Relaxed crystal structures

Gd(OH)S (P21/m), relaxed in r2SCAN+rVV10:
{"group": "P2_1/m", "cell": {"a": 5.495, "b": 3.958, "c": 6.373, "beta": 113.68}, "sites": [["Gd", "2e", 0.1502, 0.25, 0.287], ["O", "2e", 0.8166, 0.25, 0.9101], ["H", "2e", 0.6343, 0.25, 0.8968], ["S", "2e", 0.6926, 0.25, 0.3667]]}

Gd(OH)3 (P63/m), relaxed in r2SCAN+rVV10:
{"group": "P6_3/m", "cell": {"a": 6.293, "c": 3.599}, "sites": [["Gd", "2c", "1/3", "2/3", 0.25], ["O", "6h", 0.3924, 0.0828, 0.25], ["H", "6h", 0.2737, 0.1369, 0.25]]}

GdO(OH) (P21), relaxed in r2SCAN+rVV10:
{"group": "P2_1", "cell": {"a": 4.323, "b": 3.692, "c": 6.054, "beta": 108.63}, "sites": [["Gd", "2a", 0.1674, 0.25, 0.3094], ["O", "2a", 0.7355, 0.2485, 0.4525], ["O", "2a", 0.7439, 0.2451, 0.9395], ["H", "2a", 0.5183, 0.284, 0.927]]}

Gd(OH)S (P63mc), relaxed in r2SCAN+rVV10:
{"group": "P6_3mc", "cell": {"a": 3.978, "c": 8.942}, "sites": [["Gd", "2b", "1/3", "2/3", 0], ["S", "2b", "1/3", "2/3", 0.3188], ["O", "2a", 0, 0, 0.0712], ["H", "2a", 0, 0, 0.1802]]}

Gd(OH)3 (R3c), relaxed in r2SCAN+rVV10:
{"group": "R3c", "cell": {"a": 5.811, "c": 15.578}, "sites": [["Gd", "6a", 0, 0, 0], ["O", "18b", 0.3438, 0.006, 0.249], ["H", "18b", 0.1829, 0.9112, 0.2828]]}

Gd(OH)S·H2O (Cm), relaxed in r2SCAN+rVV10:
{"group": "Cm", "cell": {"a": 6.839, "b": 4.034, "c": 6.397, "beta": 105.01}, "sites": [["Gd", "2a", 0, 0, 0], ["S", "2a", 0.6053, 0, 0.7498], ["O", "2a", 0.3702, 0, 0.1229], ["H", "2a", 0.38, 0, 0.2769], ["O", "2a", 0.1042, 0, 0.3874], ["H", "4b", 0.116, 0.1889, 0.489]]}

GdO(OH) (Pmn21), relaxed in r2SCAN+rVV10:
{"group": "Pmn2_1", "cell": {"a": 3.567, "b": 5.55, "c": 4.865}, "sites": [["Gd", "2a", 0, 0.2282, 0], ["O", "2a", 0, 0.8899, 0.255], ["O", "2a", 0, 0.6202, 0.7938], ["H", "2a", 0, 0.7189, 0.9655]]}

Gd3(OH)3S3·H2O (Cm), relaxed in r2SCAN+rVV10:
{"group": "Cm", "cell": {"a": 6.865, "b": 3.996, "c": 15.204, "beta": 96.41}, "sites": [["Gd", "2a", 0, 0, 0], ["Gd", "2a", 0.7404, 0, 0.2977], ["Gd", "2a", 0.1484, 0, 0.5951], ["S", "2a", 0.6411, 0, 0.8948], ["S", "2a", 0.0479, 0, 0.1924], ["S", "2a", 0.7886, 0, 0.4901], ["O", "2a", 0.3468, 0, 0.0445], ["H", "2a", 0.3623, 0, 0.1089], ["O", "2a", 0.4173, 0, 0.3423], ["H", "2a", 0.4335, 0, 0.4067], ["O", "2a", 0.4978, 0, 0.6432], ["H", "2a", 0.4887, 0, 0.7066], ["O", "2a", 0.1978, 0, 0.7505], ["H", "4b", 0.1931, 0.191, 0.7927]]}
